Relaxed surfaces of NiSb2O6 (P42/mnm)

Miller indices refer to the conventional cell with roughly a = 4.7 Å, c = 9.2 Å. A slab's termination, or an adsorbate's site, needn't be the most stable one. Unless it was free, the lattice is the bulk crystal's, which may come from another functional.

A (110) slab with OH added as an adsorbate (HNi12O73Sb24, net moment 1 μB), relaxed in r2SCAN+U with the first 36 atoms held:
110
Lattice="9.2558 0 0 0 13.1838 0 0 0 23.4817" pbc="T T F"
O 4.625 3.296 5.843
O 4.625 9.888 5.843
O 1.573 3.3 5.895
O 7.676 3.297 5.895
O 1.573 9.893 5.894
O 7.675 9.889 5.894
O 3.042 1.23 7.035
O 6.207 1.23 7.037
O 9.252 1.23 7.048
Sb 3.062 3.292 7.034
Sb 6.188 3.292 7.034
O 3.041 7.822 7.037
O 6.206 7.822 7.04
O 9.252 7.823 7.05
Sb 3.061 9.884 7.034
Sb 6.188 9.884 7.034
Ni 9.253 3.292 7.078
O 3.043 5.353 7.054
O 6.206 5.354 7.05
O 9.252 5.352 7.064
Ni 9.252 9.884 7.078
O 3.044 11.945 7.056
O 6.206 11.945 7.054
O 9.253 11.944 7.066
Ni 4.624 6.589 7.216
Ni 4.625 13.18 7.216
Sb 1.561 6.588 7.29
Sb 7.688 6.589 7.29
Sb 1.561 13.18 7.29
Sb 7.689 13.18 7.29
O 4.625 3.287 8.368
O 4.624 9.879 8.368
O 1.63 3.285 8.519
O 7.619 3.286 8.518
O 1.63 9.876 8.518
O 7.62 9.878 8.518
O 1.585 0.016 9.207
O 4.626 0.016 9.238
O 7.664 0.014 9.208
O 1.574 6.603 9.209
O 4.624 6.602 9.218
O 7.675 6.602 9.209
Sb 3.098 0.003 10.511
Sb 6.152 0.002 10.513
Ni 9.253 0.002 10.471
O 3.057 1.968 10.522
O 6.192 1.968 10.521
O 9.252 2.036 10.504
Sb 1.556 3.304 10.488
Ni 4.625 3.304 10.485
Sb 7.693 3.305 10.487
O 3.06 4.636 10.471
O 6.189 4.636 10.47
O 9.252 4.572 10.468
Sb 3.096 6.596 10.492
Sb 6.152 6.596 10.491
Ni 9.253 6.596 10.492
O 3.059 8.554 10.502
O 6.191 8.554 10.5
O 9.253 8.62 10.499
Sb 1.557 9.89 10.49
Ni 4.624 9.891 10.49
Sb 7.693 9.89 10.489
O 3.059 11.224 10.481
O 6.19 11.224 10.483
O 9.253 11.155 10.474
O 1.576 6.58 11.779
O 4.625 6.586 11.768
O 7.672 6.58 11.778
O 1.555 13.165 11.758
O 4.623 13.166 11.804
O 7.698 13.166 11.758
O 1.617 3.358 12.461
O 7.63 3.358 12.46
O 1.626 9.897 12.462
O 7.624 9.892 12.462
O 4.622 3.369 12.606
O 4.625 9.896 12.606
Sb 1.562 0.006 13.677
Sb 7.693 0.006 13.678
Sb 1.562 6.603 13.697
Sb 7.689 6.605 13.696
Ni 4.637 0.044 13.842
O 3.032 1.267 13.795
O 6.215 1.266 13.778
Ni 4.625 6.607 13.773
O 9.253 1.246 13.901
Sb 3.055 3.309 13.925
Sb 6.19 3.312 13.921
Ni 9.25 3.303 13.905
O 3.042 7.839 13.928
O 6.207 7.838 13.93
O 9.253 7.84 13.915
Sb 3.064 9.908 13.942
Sb 6.186 9.906 13.94
Ni 9.253 9.9 13.896
O 3.041 11.963 13.904
O 6.216 11.959 13.888
O 9.255 11.959 13.927
O 3.043 5.369 13.978
O 6.208 5.369 13.98
O 9.252 5.371 13.958
O 4.625 3.219 15.126
O 1.579 3.268 15.083
O 7.664 3.253 15.081
O 1.572 9.898 15.079
O 4.626 9.889 15.131
O 7.678 9.901 15.078
O 4.723 0.213 15.689
H 4.674 1.166 15.892

A (110) slab with OH added as an adsorbate (HNi12O73Sb24, net moment 1 μB), relaxed in r2SCAN+U with the first 36 atoms held:
110
Lattice="9.2558 0 0 0 13.1838 0 0 0 23.4817" pbc="T T F"
O 4.625 3.296 5.843
O 4.625 9.888 5.843
O 1.573 3.3 5.895
O 7.676 3.297 5.895
O 1.573 9.893 5.894
O 7.675 9.889 5.894
O 3.042 1.23 7.035
O 6.207 1.23 7.037
O 9.252 1.23 7.048
Sb 3.062 3.292 7.034
Sb 6.188 3.292 7.034
O 3.041 7.822 7.037
O 6.206 7.822 7.04
O 9.252 7.823 7.05
Sb 3.061 9.884 7.034
Sb 6.188 9.884 7.034
Ni 9.253 3.292 7.078
O 3.043 5.353 7.054
O 6.206 5.354 7.05
O 9.252 5.352 7.064
Ni 9.252 9.884 7.078
O 3.044 11.945 7.056
O 6.206 11.945 7.054
O 9.253 11.944 7.066
Ni 4.624 6.589 7.216
Ni 4.625 13.18 7.216
Sb 1.561 6.588 7.29
Sb 7.688 6.589 7.29
Sb 1.561 13.18 7.29
Sb 7.689 13.18 7.29
O 4.625 3.287 8.368
O 4.624 9.879 8.368
O 1.63 3.285 8.519
O 7.619 3.286 8.518
O 1.63 9.876 8.518
O 7.62 9.878 8.518
O 1.59 0.011 9.208
O 4.625 0.01 9.224
O 7.66 0.01 9.208
O 1.575 6.608 9.209
O 4.624 6.61 9.218
O 7.674 6.607 9.209
Sb 3.108 0.003 10.514
Sb 6.142 0.004 10.514
Ni 9.253 0.004 10.468
O 3.057 1.97 10.517
O 6.193 1.97 10.517
O 9.252 2.036 10.504
Sb 1.556 3.303 10.489
Ni 4.624 3.303 10.488
Sb 7.693 3.304 10.488
O 3.06 4.638 10.471
O 6.188 4.638 10.47
O 9.253 4.572 10.468
Sb 3.096 6.596 10.491
Sb 6.153 6.596 10.491
Ni 9.252 6.595 10.492
O 3.056 8.557 10.513
O 6.194 8.557 10.512
O 9.252 8.622 10.504
Sb 1.556 9.892 10.487
Ni 4.625 9.892 10.495
Sb 7.693 9.893 10.487
O 3.057 11.219 10.491
O 6.192 11.219 10.491
O 9.253 11.156 10.476
O 1.576 6.58 11.777
O 4.625 6.589 11.767
O 7.673 6.579 11.777
O 1.557 13.166 11.754
O 4.624 13.169 11.796
O 7.692 13.164 11.754
O 1.618 3.356 12.462
O 7.63 3.358 12.462
O 1.615 9.898 12.471
O 7.635 9.9 12.471
O 4.624 3.355 12.61
O 4.625 9.903 12.619
Sb 1.554 0.007 13.67
Sb 7.694 0.007 13.67
Sb 1.562 6.599 13.694
Sb 7.687 6.6 13.694
O 3.006 1.268 13.831
O 6.242 1.268 13.824
Ni 4.625 6.608 13.769
Ni 9.253 9.893 13.841
O 9.252 1.244 13.909
Sb 3.055 3.306 13.928
Sb 6.193 3.305 13.927
Ni 9.252 3.309 13.913
O 3.041 7.842 13.928
O 6.207 7.842 13.927
O 9.253 7.835 13.89
Sb 3.059 9.907 13.95
O 3.013 11.952 13.941
O 6.237 11.952 13.943
O 9.252 11.957 13.908
Ni 4.624 0.035 14.004
O 3.047 5.371 13.969
O 6.203 5.371 13.971
O 9.252 5.371 13.962
Sb 6.19 9.907 13.95
O 4.624 3.227 15.129
O 1.58 3.301 15.09
O 7.668 3.297 15.09
O 1.535 9.869 15.063
O 4.625 9.89 15.142
O 7.714 9.866 15.064
O 4.637 0.228 15.9
H 4.617 1.185 16.093

A (110) slab with OH added as an adsorbate (HNi12O73Sb24, net moment 1 μB), relaxed in r2SCAN+U with the first 36 atoms held:
110
Lattice="9.2558 0 0 0 13.1838 0 0 0 23.4817" pbc="T T F"
O 4.625 3.296 5.843
O 4.625 9.888 5.843
O 1.573 3.3 5.895
O 7.676 3.297 5.895
O 1.573 9.893 5.894
O 7.675 9.889 5.894
O 3.042 1.23 7.035
O 6.207 1.23 7.037
O 9.252 1.23 7.048
Sb 3.062 3.292 7.034
Sb 6.188 3.292 7.034
O 3.041 7.822 7.037
O 6.206 7.822 7.04
O 9.252 7.823 7.05
Sb 3.061 9.884 7.034
Sb 6.188 9.884 7.034
Ni 9.253 3.292 7.078
O 3.043 5.353 7.054
O 6.206 5.354 7.05
O 9.252 5.352 7.064
Ni 9.252 9.884 7.078
O 3.044 11.945 7.056
O 6.206 11.945 7.054
O 9.253 11.944 7.066
Ni 4.624 6.589 7.216
Ni 4.625 13.18 7.216
Sb 1.561 6.588 7.29
Sb 7.688 6.589 7.29
Sb 1.561 13.18 7.29
Sb 7.689 13.18 7.29
O 4.625 3.287 8.368
O 4.624 9.879 8.368
O 1.63 3.285 8.519
O 7.619 3.286 8.518
O 1.63 9.876 8.518
O 7.62 9.878 8.518
O 1.585 0.015 9.207
O 4.624 0.016 9.239
O 7.664 0.015 9.207
O 1.574 6.603 9.209
O 4.624 6.601 9.218
O 7.675 6.602 9.209
Sb 3.097 0.003 10.513
Sb 6.153 0.003 10.513
Ni 9.253 0.002 10.472
O 3.058 1.967 10.52
O 6.192 1.968 10.52
O 9.252 2.036 10.503
Sb 1.556 3.304 10.487
Ni 4.625 3.305 10.484
Sb 7.693 3.304 10.487
O 3.059 4.636 10.471
O 6.189 4.636 10.471
O 9.253 4.572 10.469
Sb 3.097 6.596 10.491
Sb 6.152 6.596 10.491
Ni 9.252 6.596 10.492
O 3.059 8.554 10.499
O 6.191 8.554 10.499
O 9.252 8.62 10.497
Sb 1.557 9.89 10.489
Ni 4.625 9.891 10.49
Sb 7.693 9.89 10.489
O 3.059 11.224 10.483
O 6.19 11.224 10.483
O 9.253 11.156 10.474
O 1.576 6.581 11.778
O 4.624 6.586 11.768
O 7.673 6.581 11.778
O 1.552 13.169 11.759
O 4.625 13.167 11.806
O 7.697 13.169 11.758
O 1.619 3.357 12.459
O 7.63 3.357 12.459
O 1.626 9.89 12.461
O 7.623 9.891 12.461
O 4.625 3.368 12.604
O 4.625 9.893 12.604
Sb 1.559 0.005 13.678
Sb 7.689 0.006 13.678
Sb 1.56 6.603 13.696
Sb 7.688 6.604 13.696
Ni 4.623 0.045 13.839
O 3.037 1.266 13.783
O 6.211 1.265 13.784
Ni 4.624 6.607 13.773
O 9.252 1.245 13.904
Sb 3.057 3.311 13.921
Sb 6.192 3.31 13.922
Ni 9.252 3.301 13.907
O 3.04 7.838 13.933
O 6.208 7.838 13.931
O 9.252 7.839 13.917
Sb 3.064 9.906 13.939
Sb 6.185 9.906 13.939
Ni 9.253 9.901 13.896
O 3.041 11.962 13.883
O 6.209 11.961 13.885
O 9.252 11.957 13.924
O 3.041 5.369 13.978
O 6.208 5.369 13.98
O 9.252 5.37 13.959
O 4.624 3.22 15.123
O 1.584 3.257 15.081
O 7.665 3.255 15.081
O 1.573 9.91 15.078
O 4.625 9.889 15.129
O 7.676 9.905 15.078
O 4.611 0.196 15.678
H 4.619 1.144 15.903

A (110) slab with O added as an adsorbate (Ni12O73Sb24, net moment 3.6 μB), relaxed in r2SCAN+U with the first 36 atoms held:
109
Lattice="9.2558 0 0 0 13.1838 0 0 0 23.4817" pbc="T T F"
O 4.625 3.296 5.843
O 4.625 9.888 5.843
O 1.573 3.3 5.895
O 7.676 3.297 5.895
O 1.573 9.893 5.894
O 7.675 9.889 5.894
O 3.042 1.23 7.035
O 6.207 1.23 7.037
O 9.252 1.23 7.048
Sb 3.062 3.292 7.034
Sb 6.188 3.292 7.034
O 3.041 7.822 7.037
O 6.206 7.822 7.04
O 9.252 7.823 7.05
Sb 3.061 9.884 7.034
Sb 6.188 9.884 7.034
Ni 9.253 3.292 7.078
O 3.043 5.353 7.054
O 6.206 5.354 7.05
O 9.252 5.352 7.064
Ni 9.252 9.884 7.078
O 3.044 11.945 7.056
O 6.206 11.945 7.054
O 9.253 11.944 7.066
Ni 4.624 6.589 7.216
Ni 4.625 13.18 7.216
Sb 1.561 6.588 7.29
Sb 7.688 6.589 7.29
Sb 1.561 13.18 7.29
Sb 7.689 13.18 7.29
O 4.625 3.287 8.368
O 4.624 9.879 8.368
O 1.63 3.285 8.519
O 7.619 3.286 8.518
O 1.63 9.876 8.518
O 7.62 9.878 8.518
O 1.591 0.004 9.207
O 4.625 0.001 9.23
O 7.659 0.003 9.207
O 1.574 6.598 9.209
O 4.624 6.601 9.218
O 7.675 6.597 9.209
Sb 3.105 -0.001 10.516
Ni 9.252 0 10.465
O 3.058 1.964 10.51
O 6.191 1.963 10.508
O 9.251 2.031 10.491
Sb 1.555 3.296 10.489
Ni 4.623 3.297 10.492
Sb 7.691 3.297 10.489
O 3.058 4.63 10.478
O 6.188 4.631 10.477
O 9.251 4.566 10.481
Sb 3.096 6.59 10.492
Sb 6.153 6.59 10.491
Ni 9.252 6.59 10.493
O 3.058 8.55 10.502
O 6.194 8.551 10.5
O 9.253 8.615 10.492
Sb 1.557 9.885 10.487
Ni 4.626 9.883 10.496
Sb 7.694 9.885 10.488
O 3.058 11.217 10.5
O 6.193 11.217 10.502
O 9.254 11.151 10.479
Sb 6.145 13.182 10.516
O 1.556 -0.001 11.753
O 1.574 6.578 11.777
O 4.625 6.583 11.766
O 7.673 6.577 11.776
O 4.624 13.179 11.807
O 7.695 13.176 11.753
O 1.616 3.326 12.462
O 7.621 3.326 12.462
O 1.621 9.874 12.465
O 7.637 9.871 12.465
O 4.615 3.317 12.603
O 4.632 9.882 12.61
Sb 1.556 -0.001 13.667
Sb 1.561 6.594 13.696
Sb 7.689 6.59 13.695
Sb 7.699 13.18 13.668
O 6.22 1.238 13.841
Ni 4.624 6.593 13.77
O 9.249 1.234 13.909
O 2.999 1.256 13.883
Sb 3.05 3.298 13.939
Sb 6.177 3.291 13.93
Ni 9.245 3.296 13.893
O 3.043 5.36 13.947
O 3.043 7.833 13.937
O 6.206 7.826 13.935
O 9.254 7.828 13.897
Ni 0.003 9.885 13.858
Sb 3.067 9.899 13.937
Sb 6.198 9.89 13.943
O 0.003 11.947 13.907
O 3.025 11.946 13.872
O 6.255 11.928 13.899
Ni 4.634 0.023 13.953
O 6.209 5.353 13.955
O 9.25 5.361 13.958
O 1.56 3.308 15.084
O 4.616 3.264 15.125
O 7.665 3.255 15.077
O 1.562 9.888 15.067
O 4.631 9.912 15.133
O 7.705 9.859 15.071
O 4.702 0.022 15.768

A (110) slab with O added as an adsorbate (Ni12O73Sb24), relaxed in r2SCAN+U with the first 36 atoms held:
109
Lattice="9.2558 0 0 0 13.1838 0 0 0 23.4817" pbc="T T F"
O 4.625 3.296 5.843
O 4.625 9.888 5.843
O 1.573 3.3 5.895
O 7.676 3.297 5.895
O 1.573 9.893 5.894
O 7.675 9.889 5.894
O 3.042 1.23 7.035
O 6.207 1.23 7.037
O 9.252 1.23 7.048
Sb 3.062 3.292 7.034
Sb 6.188 3.292 7.034
O 3.041 7.822 7.037
O 6.206 7.822 7.04
O 9.252 7.823 7.05
Sb 3.061 9.884 7.034
Sb 6.188 9.884 7.034
Ni 9.253 3.292 7.078
O 3.043 5.353 7.054
O 6.206 5.354 7.05
O 9.252 5.352 7.064
Ni 9.252 9.884 7.078
O 3.044 11.945 7.056
O 6.206 11.945 7.054
O 9.253 11.944 7.066
Ni 4.624 6.589 7.216
Ni 4.625 13.18 7.216
Sb 1.561 6.588 7.29
Sb 7.688 6.589 7.29
Sb 1.561 13.18 7.29
Sb 7.689 13.18 7.29
O 4.625 3.287 8.368
O 4.624 9.879 8.368
O 1.63 3.285 8.519
O 7.619 3.286 8.518
O 1.63 9.876 8.518
O 7.62 9.878 8.518
O 1.573 0.047 9.217
O 7.682 0.042 9.201
O 4.584 0.059 9.219
O 1.573 6.62 9.213
O 4.62 6.629 9.227
O 7.674 6.632 9.213
Ni 4.636 3.323 10.45
O 6.192 4.657 10.414
O 6.172 11.222 10.407
Ni 0.005 0.014 10.522
Sb 3.064 0.018 10.549
Sb 6.137 0.002 10.451
O 6.204 1.979 10.537
O 0 2.062 10.54
Sb 1.553 3.327 10.48
Sb 7.689 3.325 10.478
O 0.001 4.591 10.457
O 3.056 4.649 10.464
Sb 3.093 6.615 10.498
Sb 6.151 6.612 10.501
Ni 9.25 6.617 10.5
O 3.049 8.57 10.536
O 6.189 8.567 10.541
O 9.249 8.641 10.532
Sb 1.553 9.919 10.497
Ni 4.616 9.909 10.489
Sb 7.686 9.916 10.492
O 3.055 11.235 10.451
O 9.249 11.173 10.451
O 3.045 2.001 10.551
O 4.649 13.127 11.738
O 7.639 13.088 11.724
O 1.578 6.564 11.792
O 4.616 6.57 11.784
O 7.67 6.564 11.792
O 1.565 13.127 11.83
O 7.617 3.482 12.446
O 1.617 3.47 12.495
O 4.704 3.495 12.547
O 1.621 9.961 12.476
O 7.611 9.99 12.467
O 4.609 9.987 12.623
O 3.175 1.357 13.422
O 9.156 1.351 13.48
Sb 7.701 0.051 13.633
Ni 4.645 0.046 13.717
Sb 1.549 6.646 13.709
Sb 7.678 6.647 13.712
Sb 1.57 0.23 13.818
O 6.214 1.304 13.801
Sb 3.152 3.288 13.785
Ni 9.198 3.313 13.802
Ni 4.608 6.607 13.799
Sb 6.222 3.342 13.932
O 3.045 7.848 13.926
O 6.177 7.874 13.88
O 9.237 7.883 13.875
Ni 9.248 9.984 13.915
O 0.001 5.406 14.032
Sb 3.048 10.007 13.956
Sb 6.179 9.951 13.954
O 6.224 12.014 14.003
O 2.937 5.308 14.123
O 6.215 5.406 14.056
O 0.008 12.113 14.087
O 3.017 12.085 14.053
O 1.594 2.786 15.065
O 4.616 3.267 15.079
O 7.707 3.27 15.072
O 1.567 9.886 15.095
O 4.616 9.935 15.147
O 7.668 9.872 15.089
O 1.635 1.398 15.512

A (110) slab with O added as an adsorbate (Ni12O73Sb24, net moment 2 μB), relaxed in r2SCAN+U with the first 36 atoms held:
109
Lattice="9.2558 0 0 0 13.1838 0 0 0 23.4817" pbc="T T F"
O 4.625 3.296 5.843
O 4.625 9.888 5.843
O 1.573 3.3 5.895
O 7.676 3.297 5.895
O 1.573 9.893 5.894
O 7.675 9.889 5.894
O 3.042 1.23 7.035
O 6.207 1.23 7.037
O 9.252 1.23 7.048
Sb 3.062 3.292 7.034
Sb 6.188 3.292 7.034
O 3.041 7.822 7.037
O 6.206 7.822 7.04
O 9.252 7.823 7.05
Sb 3.061 9.884 7.034
Sb 6.188 9.884 7.034
Ni 9.253 3.292 7.078
O 3.043 5.353 7.054
O 6.206 5.354 7.05
O 9.252 5.352 7.064
Ni 9.252 9.884 7.078
O 3.044 11.945 7.056
O 6.206 11.945 7.054
O 9.253 11.944 7.066
Ni 4.624 6.589 7.216
Ni 4.625 13.18 7.216
Sb 1.561 6.588 7.29
Sb 7.688 6.589 7.29
Sb 1.561 13.18 7.29
Sb 7.689 13.18 7.29
O 4.625 3.287 8.368
O 4.624 9.879 8.368
O 1.63 3.285 8.519
O 7.619 3.286 8.518
O 1.63 9.876 8.518
O 7.62 9.878 8.518
O 1.584 0.003 9.207
O 4.625 0.001 9.242
O 7.665 0.003 9.207
O 1.574 6.594 9.209
O 4.624 6.593 9.218
O 7.675 6.593 9.209
O 3.059 1.96 10.505
O 6.19 1.96 10.504
O 9.252 2.029 10.492
Sb 1.556 3.296 10.489
Ni 4.624 3.295 10.488
Sb 7.693 3.296 10.489
O 3.059 4.63 10.481
O 6.19 4.63 10.48
O 9.252 4.565 10.479
Sb 3.097 6.589 10.492
Sb 6.152 6.59 10.492
Ni 9.252 6.589 10.491
O 3.059 8.548 10.49
O 6.19 8.549 10.489
O 9.252 8.613 10.486
Sb 1.556 9.882 10.488
Ni 4.625 9.883 10.488
Sb 7.693 9.882 10.488
O 9.253 11.15 10.484
O 3.058 11.219 10.496
O 6.191 11.219 10.497
Sb 3.094 13.181 10.511
Sb 6.155 13.181 10.511
Ni 9.252 13.181 10.474
O 1.575 6.587 11.778
O 4.625 6.587 11.77
O 7.674 6.586 11.778
O 1.554 13.178 11.761
O 4.625 13.177 11.808
O 7.695 13.179 11.761
O 1.624 3.322 12.46
O 7.625 3.322 12.46
O 1.623 9.864 12.46
O 7.626 9.864 12.46
O 4.624 3.327 12.601
O 4.625 9.859 12.601
Sb 1.56 -0.001 13.681
Sb 7.689 -0.001 13.681
Sb 1.559 6.589 13.696
Sb 7.69 6.59 13.696
O 3.046 1.241 13.827
O 6.201 1.24 13.827
Ni 4.625 6.591 13.775
O 3.046 11.941 13.837
O 6.204 11.94 13.837
Ni 4.625 13.181 13.816
O 9.252 1.236 13.912
Sb 3.063 3.295 13.933
Sb 6.185 3.294 13.933
Ni 9.252 3.288 13.9
O 9.252 5.355 13.942
O 9.252 7.826 13.932
Sb 3.063 9.886 13.933
Sb 6.186 9.886 13.933
Ni 9.253 9.892 13.894
O 9.253 11.947 13.911
O 3.04 5.356 13.956
O 6.211 5.356 13.958
O 3.039 7.825 13.953
O 6.21 7.825 13.951
O 1.577 3.257 15.076
O 4.624 3.273 15.125
O 7.671 3.254 15.076
O 1.576 9.922 15.074
O 4.625 9.905 15.125
O 7.674 9.919 15.074
O 4.625 0 15.615

A (110) slab with O added as an adsorbate (Ni12O73Sb24, net moment 2 μB), relaxed in r2SCAN+U with the first 36 atoms held:
109
Lattice="9.2558 0 0 0 13.1838 0 0 0 23.4817" pbc="T T F"
O 4.625 3.296 5.843
O 4.625 9.888 5.843
O 1.573 3.3 5.895
O 7.676 3.297 5.895
O 1.573 9.893 5.894
O 7.675 9.889 5.894
O 3.042 1.23 7.035
O 6.207 1.23 7.037
O 9.252 1.23 7.048
Sb 3.062 3.292 7.034
Sb 6.188 3.292 7.034
O 3.041 7.822 7.037
O 6.206 7.822 7.04
O 9.252 7.823 7.05
Sb 3.061 9.884 7.034
Sb 6.188 9.884 7.034
Ni 9.253 3.292 7.078
O 3.043 5.353 7.054
O 6.206 5.354 7.05
O 9.252 5.352 7.064
Ni 9.252 9.884 7.078
O 3.044 11.945 7.056
O 6.206 11.945 7.054
O 9.253 11.944 7.066
Ni 4.624 6.589 7.216
Ni 4.625 13.18 7.216
Sb 1.561 6.588 7.29
Sb 7.688 6.589 7.29
Sb 1.561 13.18 7.29
Sb 7.689 13.18 7.29
O 4.625 3.287 8.368
O 4.624 9.879 8.368
O 1.63 3.285 8.519
O 7.619 3.286 8.518
O 1.63 9.876 8.518
O 7.62 9.878 8.518
O 1.589 0.001 9.208
O 7.66 0 9.208
O 1.574 6.596 9.209
O 4.624 6.596 9.218
O 7.675 6.595 9.209
O 4.625 13.18 9.224
O 3.059 1.963 10.501
O 6.19 1.963 10.5
O 9.252 2.028 10.491
Sb 1.557 3.294 10.49
Ni 4.625 3.296 10.49
Sb 7.692 3.294 10.49
O 3.058 4.631 10.482
O 6.191 4.631 10.482
O 9.253 4.563 10.483
Sb 3.096 6.59 10.492
Sb 6.153 6.59 10.492
Ni 9.252 6.588 10.491
O 3.058 8.55 10.498
O 6.192 8.55 10.497
O 9.252 8.615 10.49
Sb 1.556 9.884 10.488
Ni 4.625 9.885 10.493
Sb 7.693 9.884 10.488
O 3.055 11.215 10.5
O 6.194 11.215 10.5
O 9.253 11.15 10.487
Sb 3.108 13.182 10.513
Sb 6.141 13.182 10.513
Ni 9.252 13.182 10.468
O 1.575 6.585 11.776
O 4.625 6.588 11.767
O 7.674 6.585 11.776
O 1.558 13.182 11.755
O 4.625 13.178 11.799
O 7.691 13.182 11.755
O 1.624 3.318 12.463
O 7.625 3.317 12.463
O 1.616 9.868 12.467
O 7.633 9.868 12.467
O 4.625 3.316 12.606
O 4.624 9.868 12.613
Sb 1.554 0.001 13.67
Sb 7.695 0 13.67
Sb 1.562 6.591 13.694
Sb 7.688 6.591 13.694
Ni 4.625 6.591 13.771
O 3.018 1.245 13.879
O 6.231 1.245 13.881
O 9.252 1.234 13.918
Sb 3.061 3.292 13.936
Sb 6.189 3.292 13.936
Ni 9.253 3.297 13.909
O 9.253 5.359 13.941
O 3.043 7.826 13.945
O 6.206 7.825 13.945
O 9.252 7.825 13.914
Sb 3.059 9.888 13.942
Sb 6.19 9.888 13.942
Ni 9.252 9.883 13.861
O 3.015 11.935 13.895
O 6.234 11.935 13.894
O 9.252 11.947 13.9
Ni 4.624 -0.001 14.025
O 3.042 5.356 13.95
O 6.208 5.356 13.95
O 1.574 3.294 15.086
O 4.625 3.268 15.128
O 7.675 3.296 15.086
O 1.552 9.876 15.07
O 4.624 9.909 15.135
O 7.697 9.876 15.07
O 4.624 0.016 15.845

A (110) slab with O2H added as an adsorbate (HNi12O74Sb24, net moment 1 μB), relaxed in r2SCAN+U with the first 36 atoms held:
111
Lattice="9.2558 0 0 0 13.1838 0 0 0 23.4817" pbc="T T F"
O 4.625 3.296 5.843
O 4.625 9.888 5.843
O 1.573 3.3 5.895
O 7.676 3.297 5.895
O 1.573 9.893 5.894
O 7.675 9.889 5.894
O 3.042 1.23 7.035
O 6.207 1.23 7.037
O 9.252 1.23 7.048
Sb 3.062 3.292 7.034
Sb 6.188 3.292 7.034
O 3.041 7.822 7.037
O 6.206 7.822 7.04
O 9.252 7.823 7.05
Sb 3.061 9.884 7.034
Sb 6.188 9.884 7.034
Ni 9.253 3.292 7.078
O 3.043 5.353 7.054
O 6.206 5.354 7.05
O 9.252 5.352 7.064
Ni 9.252 9.884 7.078
O 3.044 11.945 7.056
O 6.206 11.945 7.054
O 9.253 11.944 7.066
Ni 4.624 6.589 7.216
Ni 4.625 13.18 7.216
Sb 1.561 6.588 7.29
Sb 7.688 6.589 7.29
Sb 1.561 13.18 7.29
Sb 7.689 13.18 7.29
O 4.625 3.287 8.368
O 4.624 9.879 8.368
O 1.63 3.285 8.519
O 7.619 3.286 8.518
O 1.63 9.876 8.518
O 7.62 9.878 8.518
O 1.584 0.011 9.208
O 4.625 0.013 9.222
O 7.666 0.011 9.207
O 1.574 6.601 9.209
O 4.624 6.6 9.217
O 7.675 6.599 9.209
Sb 3.102 0 10.503
Sb 6.147 0.001 10.504
Ni 9.253 0 10.473
O 3.058 1.965 10.513
O 6.192 1.966 10.516
O 9.252 2.032 10.503
Sb 1.557 3.299 10.491
Ni 4.624 3.299 10.49
Sb 7.693 3.301 10.49
O 3.058 4.633 10.478
O 6.189 4.634 10.478
O 9.253 4.568 10.476
Sb 3.096 6.593 10.49
Sb 6.152 6.594 10.49
Ni 9.252 6.593 10.492
O 3.059 8.553 10.503
O 6.19 8.553 10.501
O 9.251 8.619 10.501
Sb 1.557 9.888 10.491
Ni 4.624 9.889 10.493
Sb 7.692 9.89 10.491
O 3.059 11.221 10.483
O 6.189 11.222 10.483
O 9.253 11.155 10.477
O 1.575 6.582 11.776
O 4.624 6.585 11.765
O 7.673 6.583 11.775
O 1.561 13.171 11.758
O 4.624 13.169 11.786
O 7.69 13.163 11.756
O 1.621 3.333 12.467
O 7.628 3.344 12.465
O 1.626 9.894 12.465
O 7.621 9.896 12.466
O 4.62 3.338 12.613
O 4.625 9.9 12.617
Sb 1.554 0.003 13.673
Sb 7.692 0.009 13.67
Sb 1.561 6.598 13.694
Sb 7.687 6.602 13.692
O 6.219 1.258 13.825
Ni 4.624 6.598 13.765
Ni 4.625 0.013 13.866
O 9.252 1.244 13.91
O 3.021 1.253 13.868
Sb 3.055 3.302 13.941
Sb 6.19 3.302 13.93
Ni 9.25 3.307 13.914
O 3.045 7.833 13.929
O 6.202 7.834 13.927
O 9.253 7.834 13.916
Sb 3.059 9.898 13.946
Sb 6.19 9.9 13.948
Ni 9.252 9.893 13.906
O 3.021 11.953 13.932
O 6.231 11.956 13.945
O 9.251 11.957 13.928
O 3.043 5.365 13.964
O 6.209 5.365 13.968
O 9.25 5.367 13.951
O 1.578 3.293 15.099
O 4.624 3.258 15.136
O 7.66 3.269 15.098
O 1.574 9.877 15.093
O 4.624 9.9 15.141
O 7.675 9.87 15.094
O 4.492 0.172 15.937
O 5.615 0.554 16.522
H 5.326 1.158 17.237
